Relaxed surfaces of Lu2CdSe4 (Pnma)

Miller indices refer to the conventional cell with roughly a = 13.8 Å, b = 8.1 Å, c = 6.7 Å. A slab's termination, or an adsorbate's site, needn't be the most stable one. Unless it was free, the lattice is the bulk crystal's, which may come from another functional.

A (101) slab (8 Cd, 16 Lu and 32 Se atoms), relaxed in r2SCAN+rVV10 with the first 18 atoms held:
56
Lattice="8.0144 0 0 0 15.3725 0 0 0 27.4994" pbc="T T F"
Se 2.004 13.673 11.722
Lu 2.004 3.277 12.326
Lu 2.004 10.969 12.315
Se 2.004 8.184 12.516
Cd 6.011 5.262 12.647
Se 6.011 7.939 12.676
Se 4.063 1.479 13.127
Se 7.958 1.479 13.127
Cd 6.011 12.442 13.683
Cd 2.004 15.341 13.816
Se 0.056 10.931 14.372
Se 3.951 10.931 14.372
Se 2.004 4.471 14.823
Cd 2.004 7.149 14.852
Se 6.011 4.226 14.983
Lu 6.011 1.442 15.184
Lu 6.011 9.133 15.174
Se 6.011 14.11 15.777
Cd 6.011 15.21 7.787
Se 0.057 13.799 8.33
Se 3.95 13.799 8.33
Se 2.004 7.494 8.72
Se 6.011 7.078 8.781
Cd 2.004 10.041 8.949
Se 6.011 1.791 9.53
Lu 6.011 4.518 9.527
Lu 6.011 12.375 9.46
Se 2.004 1.859 9.917
Se 4.101 10.54 10.422
Se 7.92 10.54 10.422
Lu 0.111 0.092 10.632
Lu 3.896 0.092 10.632
Lu 4.029 7.723 10.62
Lu 7.992 7.723 10.62
Se 0.104 4.925 11.079
Se 3.903 4.925 11.079
Se 6.011 13.924 11.607
Se 2.004 13.858 15.892
Se 4.111 7.485 16.42
Se 7.911 7.485 16.42
Lu 0.022 4.688 16.879
Lu 3.985 4.688 16.879
Lu 4.118 12.318 16.867
Lu 7.904 12.318 16.867
Se 0.094 1.87 17.077
Se 3.913 1.87 17.077
Se 6.011 10.551 17.582
Lu 2.004 0.035 18.04
Lu 2.004 7.893 17.972
Se 2.004 10.62 17.97
Cd 6.011 2.369 18.55
Se 2.004 5.332 18.718
Se 6.011 4.917 18.78
Se 4.064 13.984 19.17
Se 7.958 13.984 19.17
Cd 2.004 12.573 19.712

A (001) slab (8 Cd, 16 Lu and 32 Se atoms), relaxed in r2SCAN+rVV10:
56
Lattice="8.0144 0 0 0 13.8122 0 0 0 30.9569" pbc="T T F"
Cd 6.011 12.537 7.922
Se 6.011 1.157 8.758
Se 0.054 11.348 8.95
Se 3.953 11.348 8.95
Se 2.004 1.564 9.086
Lu 0.028 0.039 10.265
Lu 3.979 0.039 10.265
Lu 6.011 10.532 10.567
Cd 2.004 8.566 10.927
Lu 2.004 3.311 11.09
Se 2.004 5.978 11.736
Se 2.004 12.569 11.939
Se 6.011 12.819 11.904
Se 6.011 5.503 12.228
Se 4.103 9.288 12.23
Se 7.918 9.288 12.23
Se 4.069 2.139 12.255
Se 7.953 2.139 12.255
Cd 2.004 0.865 13.451
Lu 4.076 6.801 13.601
Lu 7.946 6.801 13.601
Lu 2.004 10.555 13.79
Lu 6.011 3.323 13.92
Cd 6.011 12.68 14.447
Se 2.004 8.035 14.98
Se 6.011 8.071 15.197
Se 0.081 4.573 15.336
Se 3.926 4.573 15.336
Se 0.081 11.479 15.621
Se 3.926 11.479 15.621
Se 6.011 1.165 15.76
Se 2.004 1.129 15.977
Cd 6.011 5.774 16.51
Lu 6.011 10.229 17.036
Lu 2.004 3.649 17.167
Lu 4.076 13.707 17.356
Lu 7.946 13.707 17.356
Cd 2.004 7.771 17.505
Se 4.103 2.382 18.727
Se 7.918 2.382 18.727
Se 4.069 9.045 18.702
Se 7.953 9.045 18.702
Se 6.011 12.409 18.729
Se 2.004 5.663 19.018
Se 6.011 5.913 19.052
Se 2.004 12.884 19.221
Lu 2.004 10.217 19.867
Cd 2.004 1.66 20.03
Lu 6.011 3.626 20.39
Lu 0.028 6.945 20.692
Lu 3.979 6.945 20.692
Se 2.004 8.47 21.871
Se 0.054 4.442 22.007
Se 3.953 4.442 22.007
Se 6.011 8.064 22.198
Cd 6.011 5.631 23.035

A (010) slab (8 Cd, 16 Lu and 32 Se atoms), relaxed in r2SCAN+rVV10:
56
Lattice="6.748 0 0 0 13.8122 0 0 0 31.3812" pbc="T T F"
Se 2.108 4.856 7.622
Se 5.729 8.566 7.634
Lu 3.653 6.985 8.259
Cd 0.35 6.479 8.718
Se 5.525 12.445 9.225
Se 1.787 1.124 9.508
Lu 3.003 3.501 9.948
Se 2.006 8.281 9.884
Lu 6.535 10.014 9.89
Se 4.95 5.553 10.071
Cd 3.231 12.895 10.225
Lu 6.74 0.039 11.281
Se 5.115 2.364 11.518
Se 1.532 11.474 11.64
Se 1.56 4.763 11.767
Se 4.884 9.208 11.83
Lu 3.341 6.819 11.952
Se 4.994 12.741 13.407
Se 1.261 1.205 13.5
Cd 3.817 1.352 13.593
Lu 6.641 3.617 13.653
Lu 3.284 10.603 13.714
Se 1.908 8.174 13.815
Cd 6.115 8.108 13.918
Se 4.897 5.763 13.966
Lu 6.578 13.788 15.466
Se 1.369 11.41 15.555
Se 5.075 2.349 15.684
Se 1.701 4.557 15.697
Se 4.743 9.309 15.827
Lu 3.204 6.93 15.915
Se 1.523 1.144 17.415
Cd 2.741 12.611 17.463
Se 5.282 12.544 17.566
Lu 3.267 3.289 17.728
Lu 6.658 10.115 17.667
Cd 0.443 5.554 17.788
Se 4.635 5.701 17.881
Se 1.62 7.977 17.974
Lu 6.715 0.087 19.429
Se 4.934 2.143 19.614
Se 1.51 11.51 19.551
Se 4.906 9.244 19.741
Se 1.741 4.542 19.863
Lu 3.366 6.867 20.101
Cd 6.605 7.824 21.156
Se 1.576 1.353 21.31
Lu 6.377 3.405 21.433
Lu 3.161 10.704 21.492
Se 5.38 12.437 21.497
Se 5.161 5.782 21.873
Se 2.151 8.273 22.156
Cd 3.724 0.427 22.663
Lu 0.279 13.733 23.122
Se 2.355 12.153 23.747
Se 5.482 2.051 23.759

A (111) slab (12 Cd, 24 Lu and 48 Se atoms), relaxed in r2SCAN+rVV10 with the first 41 atoms held:
84
Lattice="10.4769 0 0 4.3463 14.7452 0 0 0 30.7393" pbc="T T F"
Cd 4.077 1.854 11.94
Se 12.391 13.664 12.455
Se 6.479 2.72 12.634
Se 4.767 6.345 12.744
Cd 5.508 8.918 12.767
Se 3.106 10.027 12.812
Lu 0 0 13.096
Lu 2.173 7.373 13.096
Se 11.717 4.719 13.381
Cd 9.316 5.828 13.426
Se 10.056 8.401 13.449
Se 8.345 12.025 13.559
Se 2.432 1.081 13.737
Cd 10.746 12.891 14.252
Se 9.458 1.842 14.984
Se 4.817 12.834 15.106
Se 7.671 5.233 15.289
Se 6.258 9.098 15.297
Lu 6.767 2.596 15.449
Lu 8.948 9.972 15.441
Lu 5.238 6.469 15.514
Lu 7.412 13.842 15.514
Lu 1.529 2.966 15.587
Lu 3.71 10.342 15.579
Se 4.219 3.84 15.73
Se 2.806 7.705 15.739
Se 5.66 0.104 15.922
Se 11.496 11.096 16.044
Cd 10.208 0.047 16.776
Se 8.045 11.857 17.291
Se 2.132 0.913 17.469
Se 10.898 4.538 17.579
Cd 11.638 7.111 17.602
Se 9.237 8.22 17.647
Lu 8.304 5.566 17.931
Lu 10.477 12.938 17.931
Se 7.371 2.912 18.216
Cd 4.969 4.021 18.261
Se 5.71 6.594 18.284
Se 3.998 10.218 18.394
Se 12.909 14.019 18.572
Se 1.991 0.886 7.317
Lu 4.041 1.698 8.657
Se 12.824 13.772 8.725
Se 6.54 2.873 8.773
Cd 0.463 0.041 9.167
Se 3.236 3.747 10.239
Se 10.496 10.893 10.239
Lu 7.487 0.885 10.439
Se 11.931 7.057 10.418
Se 9.139 14.527 10.388
Lu 13.105 11.892 10.644
Se 7.027 9.424 10.676
Lu 11.052 4.498 10.812
Lu 5.917 4.569 10.843
Se 8.492 5.696 10.844
Lu 9.57 8.397 10.816
Lu 8.007 11.95 10.906
Se 10.024 1.923 11.055
Se 5.337 12.898 11.105
Cd 6.418 11.128 19.209
Se 5.071 0.072 19.748
Se 3.261 3.381 20.008
Se 10.978 11.047 20.086
Se 12.307 7.44 20.173
Lu 4.679 8.061 20.211
Lu 9.649 8.634 20.216
Lu 2.342 0.706 20.324
Lu 13.638 12.225 20.324
Lu 7.643 1.196 20.533
Se 10.301 2.09 20.511
Lu 11.41 4.748 20.458
Se 8.972 5.983 20.621
Se 7.084 9.237 20.916
Se 5.659 13.003 20.882
Cd 10.281 13.152 21.528
Cd 6.87 5.146 21.773
Se 12.608 13.866 22.328
Se 4.73 6.375 22.36
Se 6.577 2.722 22.534
Lu 3.949 3.653 22.571
Cd 0.798 2.284 22.935
Se 3.057 1.042 22.992
Se 1.457 4.76 23.168

A (011) slab (8 Cd, 16 Lu and 32 Se atoms), relaxed in r2SCAN+rVV10 with the first 20 atoms held:
56
Lattice="10.4769 0 0 0 13.8122 0 0 0 25.4733" pbc="T T F"
Se 2.806 8.143 11.175
Se 8.045 12.575 11.175
Lu 0 0 11.396
Lu 5.238 6.906 11.396
Se 2.432 1.237 11.618
Se 7.671 5.669 11.618
Se 9.458 2.386 12.52
Se 4.219 4.52 12.52
Lu 6.767 3.256 12.691
Lu 1.529 3.65 12.691
Se 9.237 9.293 12.782
Se 3.998 11.426 12.782
Cd 1.161 8.238 13.128
Cd 6.4 12.48 13.128
Se 5.71 7.992 13.948
Se 0.471 12.726 13.948
Lu 3.065 0 13.977
Se 5.66 1.086 14.007
Se 0.421 5.82 14.007
Lu 8.304 6.906 13.977
Se 3.109 9.292 7.578
Se 8.347 11.426 7.578
Cd 5.36 8.17 8.158
Cd 0.122 12.549 8.158
Se 10.047 7.976 8.593
Se 4.809 12.742 8.593
Se 9.958 1.11 8.874
Se 4.72 5.796 8.874
Lu 2.186 6.967 8.888
Lu 7.425 13.752 8.888
Lu 8.965 10.129 9.906
Lu 3.726 10.589 9.906
Cd 4.436 0.961 10.083
Se 6.569 2.32 10.104
Se 1.33 4.586 10.104
Cd 9.674 5.945 10.083
Se 6.288 9.326 10.332
Se 1.05 11.392 10.332
Cd 9.999 1.261 14.842
Cd 4.76 5.645 14.842
Lu 4.554 10.321 15.108
Lu 9.792 10.397 15.108
Se 2.068 2.346 15.153
Se 7.306 4.56 15.153
Se 1.924 9.265 15.539
Se 7.163 11.454 15.539
Se 8.972 8.117 16.429
Se 3.734 12.601 16.429
Lu 6.073 0.144 16.457
Lu 0.835 6.762 16.457
Se 8.699 0.904 17.056
Se 3.461 6.002 17.056
Lu 7.964 3.39 17.425
Lu 2.726 3.516 17.425
Se 5.336 2.479 17.909
Se 0.098 4.427 17.909

A (121) slab (16 Cd, 32 Lu and 64 Se atoms), relaxed in r2SCAN+rVV10 with the first 50 atoms held:
112
Lattice="15.3725 0 0 -5.9244 14.5353 0 0 0 29.3922" pbc="T T F"
Se 10.711 9.21 11.907
Lu 0.315 9.714 12.239
Lu 8.006 9.705 12.234
Se 5.222 9.872 12.344
Cd 5.262 2.714 12.417
Se 7.939 2.738 12.433
Se 4.571 14.304 12.804
Se 7.534 6.975 12.898
Lu 0 0 13.025
Lu 7.686 0 13.025
Cd 12.442 3.578 12.988
Lu -2.962 7.268 13.025
Lu 4.724 7.268 13.025
Cd -2.993 10.957 13.061
Se 4.877 0.231 13.245
Se 1.915 7.561 13.151
Se 1.509 11.797 13.617
Cd 4.187 11.822 13.633
Se 4.226 4.663 13.705
Lu 1.442 4.831 13.815
Lu 9.133 4.822 13.81
Se -1.263 5.325 14.142
Se 1.479 2.041 14.306
Se -4.2 12.837 14.303
Se -1.483 9.247 14.4
Se 7.969 10.347 14.992
Se 10.931 3.017 15.086
Se 10.686 6.757 15.089
Se 7.748 14.268 15.25
Lu 3.277 0.236 15.582
Lu 10.969 0.228 15.577
Se 8.184 0.395 15.688
Cd 2.299 7.772 15.76
Se 4.977 7.796 15.776
Se 7.534 4.827 16.148
Se 4.571 12.033 16.241
Cd 9.479 8.637 16.331
Cd -0.031 1.48 16.404
Lu 4.724 5.058 16.368
Lu 12.41 5.058 16.368
Lu 1.762 12.326 16.368
Lu 9.448 12.326 16.368
Se -1.048 12.619 16.494
Se 1.915 5.289 16.588
Se 4.471 2.32 16.96
Cd 7.149 2.344 16.976
Se 1.264 9.721 17.048
Lu -1.52 9.889 17.159
Lu 6.171 9.88 17.153
Se -4.225 10.384 17.486
Se 1.432 4.2 7.785
Se -4.187 11.321 8.067
Se 13.951 0.129 8.279
Se 13.265 4.148 8.325
Se 8.332 4.724 8.706
Se 5.018 12.146 8.94
Se 10.234 1.455 9.353
Lu -0.251 2.318 9.369
Lu 10.868 3.994 9.389
Cd -0.293 5.71 9.409
Cd 9.632 12.864 9.393
Se 7.54 9.168 9.548
Lu 4.821 9.561 9.747
Lu 7.719 2.309 9.784
Se 4.867 2.433 9.751
Lu 3.068 4.497 9.764
Lu -3.066 9.874 9.853
Cd 2.634 12.175 9.86
Se 2 9.705 10.043
Cd 7.321 6.642 10.186
Se 4.518 6.737 10.222
Se 1.098 14.2 10.264
Lu 6.28 14.172 10.325
Se 1.625 0.426 10.698
Se -1.338 7.827 10.71
Lu -1.698 14.366 10.685
Se -1.417 11.631 11.036
Se 0.938 4.138 11.304
Se 13.596 1.71 11.661
Se 10.88 5.336 11.707
Se 8.138 12.459 11.677
Se -1.186 3.349 17.731
Se -1.652 7.134 17.715
Se -4.394 14.257 17.685
Se 11.472 0.92 18.088
Se 7.903 7.963 18.356
Se 10.785 4.633 18.694
Lu 8.184 5.228 18.707
Se 7.824 11.767 18.682
Lu 0.206 5.421 19.067
Se 5.388 5.394 19.128
Se 1.968 12.857 19.17
Cd -0.835 12.952 19.206
Se 4.486 9.889 19.349
Cd 3.852 7.419 19.532
Lu 9.552 9.719 19.539
Lu 9.342 0.561 19.629
Se 7.543 2.625 19.641
Lu 4.691 2.749 19.608
Lu 1.665 10.033 19.645
Se -1.054 10.426 19.844
Lu 1.542 1.064 20.004
Lu 12.662 2.741 20.023
Se 2.176 3.603 20.039
Cd 12.226 6.73 19.999
Cd 6.779 13.884 19.983
Se 1.468 7.448 20.452
Se 4.078 0.334 20.686
Se 14.518 0.91 21.067
Se -1.541 4.929 21.113
Se 10.673 8.273 21.325
Se 10.978 0.858 21.607

A (201) slab (12 Cd, 24 Lu and 48 Se atoms), relaxed in r2SCAN+rVV10 with the first 37 atoms held:
84
Lattice="8.0144 0 0 0 19.3112 0 0 0 29.794" pbc="T T F"
Se 2.004 11.922 12.446
Se 6.011 11.639 12.521
Se 6.011 1.929 12.577
Se 2.004 1.861 12.862
Lu 6.011 4.683 12.863
Lu 0 0 12.996
Lu 4.007 0 12.996
Lu 2.004 14.628 13.13
Se 6.011 17.45 13.131
Se 2.004 17.382 13.416
Se 6.011 7.389 13.546
Se 2.004 7.672 13.471
Cd 2.004 10.205 14.339
Se 0.056 4.531 14.826
Se 3.951 4.531 14.826
Cd 6.011 15.598 14.891
Se 0.056 13.947 15.071
Se 3.951 13.947 15.071
Lu 6.011 11.988 15.267
Lu 0 7.298 15.409
Lu 4.007 7.298 15.409
Lu 2.004 2.607 15.551
Se 4.063 0.648 15.748
Se 7.958 0.648 15.748
Cd 2.004 18.309 15.928
Se 4.063 10.064 15.993
Se 7.958 10.064 15.993
Cd 6.011 4.39 16.479
Se 6.011 6.923 17.348
Se 2.004 7.206 17.273
Se 6.011 16.524 17.403
Se 2.004 16.456 17.688
Lu 6.011 19.278 17.689
Lu 0 14.595 17.823
Lu 4.007 14.595 17.823
Lu 2.004 9.912 17.956
Se 6.011 12.734 17.957
Se 2.004 16.958 7.349
Se 6.011 6.57 7.502
Se 6.011 2.857 7.881
Se 2.004 6.491 7.983
Se 2.004 2.672 8.318
Lu 4.074 4.772 8.311
Lu 7.948 4.772 8.311
Lu 6.011 9.12 8.542
Se 6.011 11.817 8.558
Se 2.004 12.434 8.626
Lu 2.004 19.121 8.727
Cd 2.004 15.054 9.067
Cd 6.011 1.383 9.958
Se 0.107 9.161 10.165
Se 3.9 9.161 10.165
Se 4.151 18.717 10.25
Se 7.87 18.717 10.25
Lu 0.018 12.058 10.444
Lu 3.989 12.058 10.444
Lu 6.011 16.575 10.628
Lu 2.004 7.183 10.689
Cd 2.004 3.467 10.856
Se 4.032 5.21 10.968
Se 7.99 5.21 10.968
Se 0.021 14.829 11.059
Se 3.986 14.829 11.059
Cd 6.011 9.194 11.805
Se 2.004 12.677 18.243
Se 6.011 2.658 18.292
Se 2.004 3.047 18.382
Cd 6.011 10.461 19.125
Cd 2.004 5.75 19.433
Se 0.12 19.238 19.685
Se 3.887 19.238 19.685
Se 0.064 9.207 19.912
Se 3.943 9.207 19.912
Lu 6.011 7.295 19.996
Lu 4.136 2.824 20.168
Lu 7.886 2.824 20.168
Lu 2.004 17.143 20.209
Cd 2.004 13.821 20.603
Se 4.059 15.368 20.597
Se 7.963 15.368 20.597
Se 4.144 5.401 20.857
Se 7.878 5.401 20.857
Cd 6.011 19.216 21.177
Se 6.011 2.276 22.155
